Relaxed surfaces of TeMgAs26Al26 (F-43m)

Miller indices refer to the conventional cell with roughly a = 17.1 Å. A slab's termination, or an adsorbate's site, needn't be the most stable one. Unless it was free, the lattice is the bulk crystal's, which may come from another functional.

A (110) slab (52 Al, 52 As, 2 Mg and 2 Te atoms), relaxed in r2SCAN with the first 36 atoms held:
108
Lattice="12.1072 0 0 0 17.1222 0 0 0 24.4407" pbc="T T F"
Te 0 0 11.227
Al 6.054 1.427 11.227
Al 2.201 1.556 11.227
Al 9.907 1.556 11.227
As 0 5.711 11.227
As 4.034 5.709 11.227
As 8.073 5.709 11.227
Al 2.013 7.138 11.227
Al 6.054 7.135 11.227
Al 10.095 7.138 11.227
As 0 11.411 11.227
As 3.973 11.37 11.227
As 8.135 11.37 11.227
Al 2.015 12.795 11.227
Mg 6.054 12.842 11.227
Al 10.093 12.795 11.227
As 4.06 17.098 11.227
As 8.047 17.098 11.227
As 6.054 2.852 13.247
Al 0 4.327 13.242
Al 4.035 4.281 13.245
Al 8.072 4.281 13.245
As 2.015 8.561 13.242
As 6.054 8.585 13.221
As 10.092 8.561 13.242
Al 0 9.984 13.24
Al 4.001 9.986 13.214
Al 8.106 9.986 13.214
As 2.047 14.251 13.24
As 10.06 14.251 13.24
As 2.013 2.871 13.274
As 10.094 2.871 13.274
As 6.054 14.313 13.308
Al 4.067 15.698 13.28
Al 8.04 15.698 13.28
Al 0 15.566 13.428
As 0 5.536 6.999
As 4.047 5.584 7.01
As 8.06 5.584 7.01
As 4.053 11.245 7.039
As 8.054 11.245 7.039
As 0 11.266 7.039
As 0 17.049 6.979
As 4.026 17.04 6.979
As 8.081 17.04 6.979
Al 2.032 1.061 7.666
Al 6.054 1.057 7.662
Al 10.075 1.061 7.666
Al 2.008 6.715 7.671
Al 10.099 6.715 7.671
Al 6.054 6.762 7.69
Al 2.041 12.398 7.685
Al 10.066 12.398 7.685
Al 6.054 12.466 7.682
Al 0 15.588 8.93
Al 4.054 4.351 9.137
Al 8.053 4.351 9.137
As 6.054 14.378 9.112
Al 4.052 15.759 9.091
Al 8.056 15.759 9.091
As 2.025 2.929 9.207
As 6.054 2.9 9.232
As 10.082 2.929 9.207
Al 0 4.353 9.155
As 2.008 8.569 9.215
As 6.054 8.608 9.247
As 10.099 8.569 9.215
Al 0 10.007 9.157
Al 4.012 10.014 9.177
Al 8.095 10.014 9.177
As 2.051 14.285 9.215
As 10.057 14.285 9.215
Al 6.054 7.032 15.145
As 4.029 0.047 15.234
As 8.078 0.047 15.234
As 0 11.46 15.237
As 4.049 11.496 15.202
As 8.058 11.496 15.202
As 0 0.065 15.286
Al 6.054 1.462 15.335
As 0 5.729 15.25
As 4.004 5.708 15.272
As 8.103 5.708 15.272
Al 1.975 7.141 15.272
Al 10.132 7.141 15.272
Al 2.014 12.902 15.329
Al 10.093 12.902 15.329
Al 2.044 1.497 15.406
Al 10.063 1.497 15.406
Al 6.054 12.973 15.367
Al 3.822 9.699 16.742
Al 8.285 9.699 16.742
Al 4.021 3.791 16.817
Al 8.086 3.791 16.817
Al 0 9.594 16.766
Al 0 15.32 16.826
Al 4.048 15.329 16.803
Al 8.06 15.329 16.803
Mg 0 3.885 17.035
As 6.054 2.701 17.45
As 1.977 8.389 17.449
As 10.13 8.389 17.449
Te 6.054 8.468 17.491
As 2.027 14.141 17.45
As 10.08 14.141 17.45
As 6.054 14.159 17.523
As 2.133 2.595 17.552
As 9.974 2.595 17.552

A (110) slab (52 Al, 52 As, 2 Mg and 2 Te atoms), relaxed in r2SCAN:
108
Lattice="12.1072 0 0 0 17.1222 0 0 0 24.7748" pbc="T T F"
As 6.054 14.477 6.832
As 2.003 8.418 7.134
As 10.104 8.418 7.134
As 2.107 14.15 7.13
As 10 14.15 7.13
As 6.054 2.828 7.17
As 2.03 2.858 7.163
As 10.077 2.858 7.163
As 6.054 8.475 7.169
Al 0 15.118 7.667
Al 4.087 15.465 7.733
Al 8.021 15.465 7.733
Al 4.057 4.013 7.847
Al 8.05 4.013 7.847
Al 0 9.594 7.821
Al 3.998 9.601 7.838
Al 8.109 9.601 7.838
Al 0 4 7.871
Mg 6.054 13.008 9.029
Te 0 0.086 9.337
Al 6.054 1.56 9.291
Al 2.175 1.686 9.298
Al 9.932 1.686 9.298
Al 2.014 7.24 9.289
Al 10.093 7.24 9.289
Al 6.054 7.251 9.284
As 4.013 11.465 9.347
As 8.094 11.465 9.347
Al 2.031 12.871 9.254
Al 10.076 12.871 9.254
As 4.049 0.12 9.405
As 8.058 0.12 9.405
As 0 5.822 9.44
As 4.039 5.827 9.439
As 8.069 5.827 9.439
As 0 11.489 9.352
As 2.021 8.64 11.347
As 6.054 8.647 11.347
As 10.086 8.64 11.347
As 2.05 14.321 11.309
As 10.057 14.321 11.309
As 6.054 14.374 11.292
As 6.054 2.934 11.373
As 2.005 2.954 11.402
As 10.102 2.954 11.402
Al 4.035 4.366 11.447
Al 8.072 4.366 11.447
Al 0 10.068 11.395
Al 4.02 10.077 11.365
Al 8.087 10.077 11.365
Al 4.068 15.787 11.433
Al 8.039 15.787 11.433
Al 0 4.425 11.485
Al 0 15.64 11.561
Al 6.054 7.078 13.213
Al 1.985 7.226 13.341
Al 10.122 7.226 13.341
Al 2.019 12.927 13.328
Al 10.088 12.927 13.328
Al 6.054 12.986 13.29
As 0 0.086 13.428
As 4.033 0.079 13.428
As 8.074 0.079 13.428
Al 2.033 1.516 13.41
Al 6.054 1.507 13.38
Al 10.074 1.516 13.41
As 0 11.495 13.402
As 4.049 11.515 13.372
As 8.059 11.515 13.372
As 0 5.813 13.483
As 4.004 5.76 13.466
As 8.103 5.76 13.466
As 2.015 14.388 15.336
As 6.054 14.383 15.335
As 10.092 14.388 15.336
As 2.041 2.904 15.428
As 6.054 2.928 15.423
As 10.066 2.904 15.428
Te 6.054 8.647 15.437
As 2.004 8.681 15.37
As 10.103 8.681 15.37
Al 4.023 4.31 15.521
Al 8.085 4.31 15.521
Al 0 10.121 15.484
Al 3.878 10.247 15.477
Al 8.229 10.247 15.477
Al 0 15.812 15.49
Al 4.04 15.801 15.486
Al 8.068 15.801 15.486
Mg 0 4.447 15.745
Al 2.055 1.04 16.936
Al 10.052 1.04 16.936
Al 1.996 12.574 16.928
Al 6.054 12.561 16.904
Al 10.111 12.574 16.928
Al 6.054 1.033 16.953
Al 1.967 6.904 17.041
Al 10.14 6.904 17.041
Al 6.054 6.557 17.108
As 3.946 5.589 17.645
As 8.161 5.589 17.645
As 0 11.389 17.605
As 4.024 11.419 17.612
As 8.084 11.419 17.612
As 0 17.036 17.606
As 4.05 16.979 17.641
As 8.057 16.979 17.641
As 0 5.916 17.943

A (331) slab (78 Al, 78 As, 3 Mg and 3 Te atoms), relaxed in r2SCAN with the first 54 atoms held:
162
Lattice="12.1072 0 0 6.0536 26.387 0 0 0 25.1544" pbc="T T F"
Al 4.039 2.732 11.113
Al 8.068 2.732 11.113
Mg 12.107 2.778 11.102
Al 6.054 11.618 11.088
Al 10.089 11.573 11.102
Al 14.125 11.573 11.102
Al 8.072 20.369 11.102
Al 12.107 20.415 11.094
Al 16.143 20.369 11.102
As 2.081 1.345 11.439
As 10.026 1.345 11.439
As 6.054 1.385 11.43
As 12.107 10.184 11.431
As 6.054 18.978 11.428
As 10.094 18.99 11.397
As 14.121 18.99 11.397
As 4.04 10.208 11.453
As 8.067 10.208 11.453
Al 12.107 14.646 12.263
Al 1.986 6.028 12.444
Al 10.121 6.028 12.444
Al 4.067 14.808 12.377
Al 8.04 14.808 12.377
Al 6.054 23.61 12.411
Al 10.095 23.613 12.41
Al 14.12 23.613 12.41
Al 6.054 5.934 12.619
As 4.007 4.611 12.738
As 8.1 4.611 12.738
As 10.06 13.409 12.747
As 14.154 13.409 12.747
As 6.054 13.454 12.667
As 8.073 22.222 12.738
As 12.107 22.224 12.738
As 16.141 22.222 12.738
As 12.107 4.687 12.79
Al 2.052 0.454 13.691
Al 6.054 0.458 13.716
Al 10.055 0.454 13.691
Al 12.107 9.256 13.727
Al 6.054 18.054 13.721
Al 9.907 18.18 13.691
Al 14.308 18.18 13.691
Al 4.001 9.264 13.752
Al 8.106 9.264 13.752
Te 12.107 16.665 14.048
As 6.054 25.479 14.019
As 10.092 25.461 14.045
As 14.122 25.461 14.045
As 2.015 7.87 14.051
As 6.054 7.898 14.066
As 10.092 7.87 14.051
As 4.06 16.642 14.053
As 8.047 16.642 14.053
As 9.961 17.701 7.244
As 14.253 17.701 7.244
As 2.023 0.247 7.35
As 10.084 0.247 7.35
As 4.025 9.048 7.337
As 8.083 9.048 7.337
As 12.107 9.056 7.339
As 6.054 17.852 7.315
As 6.054 0.33 7.353
Mg 12.107 19.021 7.442
Al 6.054 5.21 7.601
Al 12.107 1.501 7.724
Al 6.054 10.278 7.697
Al 10.094 10.296 7.708
Al 14.12 10.296 7.708
Al 8.086 19.041 7.672
Al 16.129 19.041 7.672
Al 4 1.571 7.769
Al 8.107 1.571 7.769
As 12.107 3.808 8.421
As 6.054 12.522 8.639
As 10.086 12.53 8.684
As 14.128 12.53 8.684
As 8.086 21.284 8.688
As 12.107 21.271 8.689
As 16.128 21.284 8.688
As 4.149 3.752 8.781
As 7.958 3.752 8.781
Al 12.107 13.819 8.915
Al 2.058 4.872 8.956
Al 10.049 4.872 8.956
Al 4.044 13.808 8.973
Al 8.063 13.808 8.973
Al 6.054 22.554 8.997
Al 10.129 22.564 8.996
Al 14.086 22.564 8.996
Al 10.063 17.233 9.626
Al 14.152 17.233 9.626
Al 12.107 8.356 9.746
Al 6.054 17.218 9.695
Al 8.09 26.002 9.737
Al 12.107 26.013 9.709
Al 16.124 26.002 9.737
Al 3.963 8.433 9.751
Al 8.144 8.433 9.751
Te 6.054 6.829 10.039
As 2.007 6.98 10.117
As 10.1 6.98 10.117
As 4.034 15.858 10.137
As 8.074 15.858 10.137
As 12.107 15.869 10.077
As 6.054 24.624 10.128
As 10.096 24.621 10.125
As 14.119 24.621 10.125
Al 4.03 3.758 15.089
Al 8.077 3.758 15.089
Al 12.107 3.874 15.142
Mg 6.054 12.474 15.14
Al 8.061 21.401 15.139
Al 12.107 21.428 15.125
Al 16.154 21.401 15.139
Al 10.106 12.545 15.186
Al 14.108 12.545 15.186
As 6.054 2.349 15.306
As 1.996 2.37 15.258
As 10.111 2.37 15.258
As 3.947 11.091 15.343
As 8.16 11.091 15.343
As 12.107 11.14 15.323
As 6.054 19.948 15.274
As 10.088 19.99 15.296
As 14.127 19.99 15.296
As 6.054 14.734 16.311
Al 6.054 24.281 16.25
Al 1.931 6.887 16.446
Al 10.176 6.887 16.446
Al 10.102 24.401 16.372
Al 14.112 24.401 16.372
Al 6.054 6.934 16.473
Al 3.897 15.818 16.519
Al 8.211 15.818 16.519
As 4.013 5.603 16.627
As 8.094 5.603 16.627
Al 12.107 15.544 16.753
As 8.079 23.081 16.833
As 12.107 23.073 16.849
As 16.136 23.081 16.833
As 12.107 5.473 16.916
As 10.053 14.266 16.88
As 14.161 14.266 16.88
Al 6.054 0.818 17.201
Al 2.215 0.922 17.159
Al 9.893 0.922 17.159
Al 3.987 9.59 17.242
Al 8.12 9.59 17.242
Al 6.054 18.483 17.224
Al 10.096 18.512 17.239
Al 14.118 18.512 17.239
Al 12.107 9.621 17.265
As 10.126 26.223 18.13
As 14.089 26.223 18.13
As 1.993 8.654 18.191
As 6.054 8.723 18.156
As 10.114 8.654 18.191
As 8.093 17.617 18.195
As 12.107 17.568 18.158
As 16.122 17.617 18.195
Te 6.054 26.313 18.168

A (331) slab (78 Al, 78 As, 3 Mg and 3 Te atoms), relaxed in r2SCAN with the first 54 atoms held:
162
Lattice="12.1072 0 0 6.0536 26.387 0 0 0 25.1544" pbc="T T F"
Al 4.039 2.732 11.113
Al 8.068 2.732 11.113
Mg 12.107 2.778 11.102
Al 6.054 11.618 11.088
Al 10.089 11.573 11.102
Al 14.125 11.573 11.102
Al 8.072 20.369 11.102
Al 12.107 20.415 11.094
Al 16.143 20.369 11.102
As 2.081 1.345 11.439
As 10.026 1.345 11.439
As 6.054 1.385 11.43
As 12.107 10.184 11.431
As 6.054 18.978 11.428
As 10.094 18.99 11.397
As 14.121 18.99 11.397
As 4.04 10.208 11.453
As 8.067 10.208 11.453
Al 12.107 14.646 12.263
Al 1.986 6.028 12.444
Al 10.121 6.028 12.444
Al 4.067 14.808 12.377
Al 8.04 14.808 12.377
Al 6.054 23.61 12.411
Al 10.095 23.613 12.41
Al 14.12 23.613 12.41
Al 6.054 5.934 12.619
As 4.007 4.611 12.738
As 8.1 4.611 12.738
As 10.06 13.409 12.747
As 14.154 13.409 12.747
As 6.054 13.454 12.667
As 8.073 22.222 12.738
As 12.107 22.224 12.738
As 16.141 22.222 12.738
As 12.107 4.687 12.79
Al 2.052 0.454 13.691
Al 6.054 0.458 13.716
Al 10.055 0.454 13.691
Al 12.107 9.256 13.727
Al 6.054 18.054 13.721
Al 9.907 18.18 13.691
Al 14.308 18.18 13.691
Al 4.001 9.264 13.752
Al 8.106 9.264 13.752
Te 12.107 16.665 14.048
As 6.054 25.479 14.019
As 10.092 25.461 14.045
As 14.122 25.461 14.045
As 2.015 7.87 14.051
As 6.054 7.898 14.066
As 10.092 7.87 14.051
As 4.06 16.642 14.053
As 8.047 16.642 14.053
As 9.961 17.702 7.243
As 14.253 17.702 7.243
As 2.023 0.248 7.349
As 10.084 0.248 7.349
As 4.024 9.048 7.335
As 8.083 9.048 7.335
As 12.107 9.057 7.337
As 6.054 17.853 7.313
As 6.054 0.329 7.352
Mg 12.107 19.021 7.442
Al 6.054 5.208 7.599
Al 12.107 1.502 7.723
Al 6.054 10.278 7.695
Al 10.094 10.297 7.705
Al 14.12 10.297 7.705
Al 8.086 19.041 7.671
Al 16.129 19.041 7.671
Al 4.001 1.572 7.769
Al 8.106 1.572 7.769
As 12.107 3.808 8.424
As 6.054 12.522 8.638
As 10.086 12.53 8.685
As 14.128 12.53 8.685
As 8.086 21.285 8.688
As 12.107 21.272 8.689
As 16.128 21.285 8.688
As 4.15 3.752 8.782
As 7.958 3.752 8.782
Al 12.107 13.819 8.915
Al 2.059 4.872 8.957
Al 10.049 4.872 8.957
Al 4.044 13.809 8.971
Al 8.063 13.809 8.971
Al 6.054 22.554 8.997
Al 10.128 22.564 8.998
Al 14.086 22.564 8.998
Al 10.063 17.234 9.626
Al 14.152 17.234 9.626
Al 3.964 8.434 9.75
Al 8.144 8.434 9.75
Al 12.107 8.357 9.744
Al 6.054 17.219 9.694
Al 8.09 26.002 9.736
Al 12.107 26.013 9.709
Al 16.124 26.002 9.736
Te 6.054 6.83 10.037
As 2.007 6.98 10.116
As 10.1 6.98 10.116
As 4.033 15.858 10.135
As 8.074 15.858 10.135
As 12.107 15.869 10.076
As 6.054 24.625 10.128
As 10.096 24.621 10.126
As 14.119 24.621 10.126
Al 4.032 3.762 15.094
Al 8.076 3.762 15.094
Al 12.107 3.862 15.137
Mg 6.054 12.477 15.148
Al 8.06 21.4 15.139
Al 12.107 21.418 15.121
Al 16.155 21.4 15.139
Al 10.105 12.546 15.188
Al 14.11 12.546 15.188
As 6.054 2.347 15.302
As 1.999 2.367 15.257
As 10.108 2.367 15.257
As 3.947 11.089 15.341
As 8.16 11.089 15.341
As 12.107 11.14 15.322
As 6.054 19.948 15.276
As 10.086 19.988 15.298
As 14.128 19.988 15.298
Al 6.054 24.286 16.251
Al 1.952 6.881 16.446
Al 10.155 6.881 16.446
As 6.054 14.69 16.389
Al 10.095 24.409 16.374
Al 14.119 24.409 16.374
Al 6.054 6.921 16.459
Al 3.908 15.807 16.513
Al 8.199 15.807 16.513
As 4.021 5.573 16.669
As 8.086 5.573 16.669
Al 12.107 15.537 16.759
As 8.077 23.081 16.833
As 12.107 23.082 16.829
As 16.137 23.081 16.833
As 12.107 5.479 16.894
As 10.05 14.266 16.88
As 14.164 14.266 16.88
Al 6.054 0.823 17.201
Al 2.214 0.923 17.161
Al 9.893 0.923 17.161
Al 3.991 9.589 17.241
Al 8.116 9.589 17.241
Al 6.054 18.478 17.225
Al 10.095 18.505 17.239
Al 14.12 18.505 17.239
Al 12.107 9.617 17.259
As 10.127 26.226 18.133
As 14.088 26.226 18.133
As 1.994 8.649 18.188
As 10.113 8.649 18.188
As 6.054 8.71 18.15
As 8.092 17.61 18.19
As 12.107 17.566 18.159
As 16.122 17.61 18.19
Te 6.054 26.314 18.171
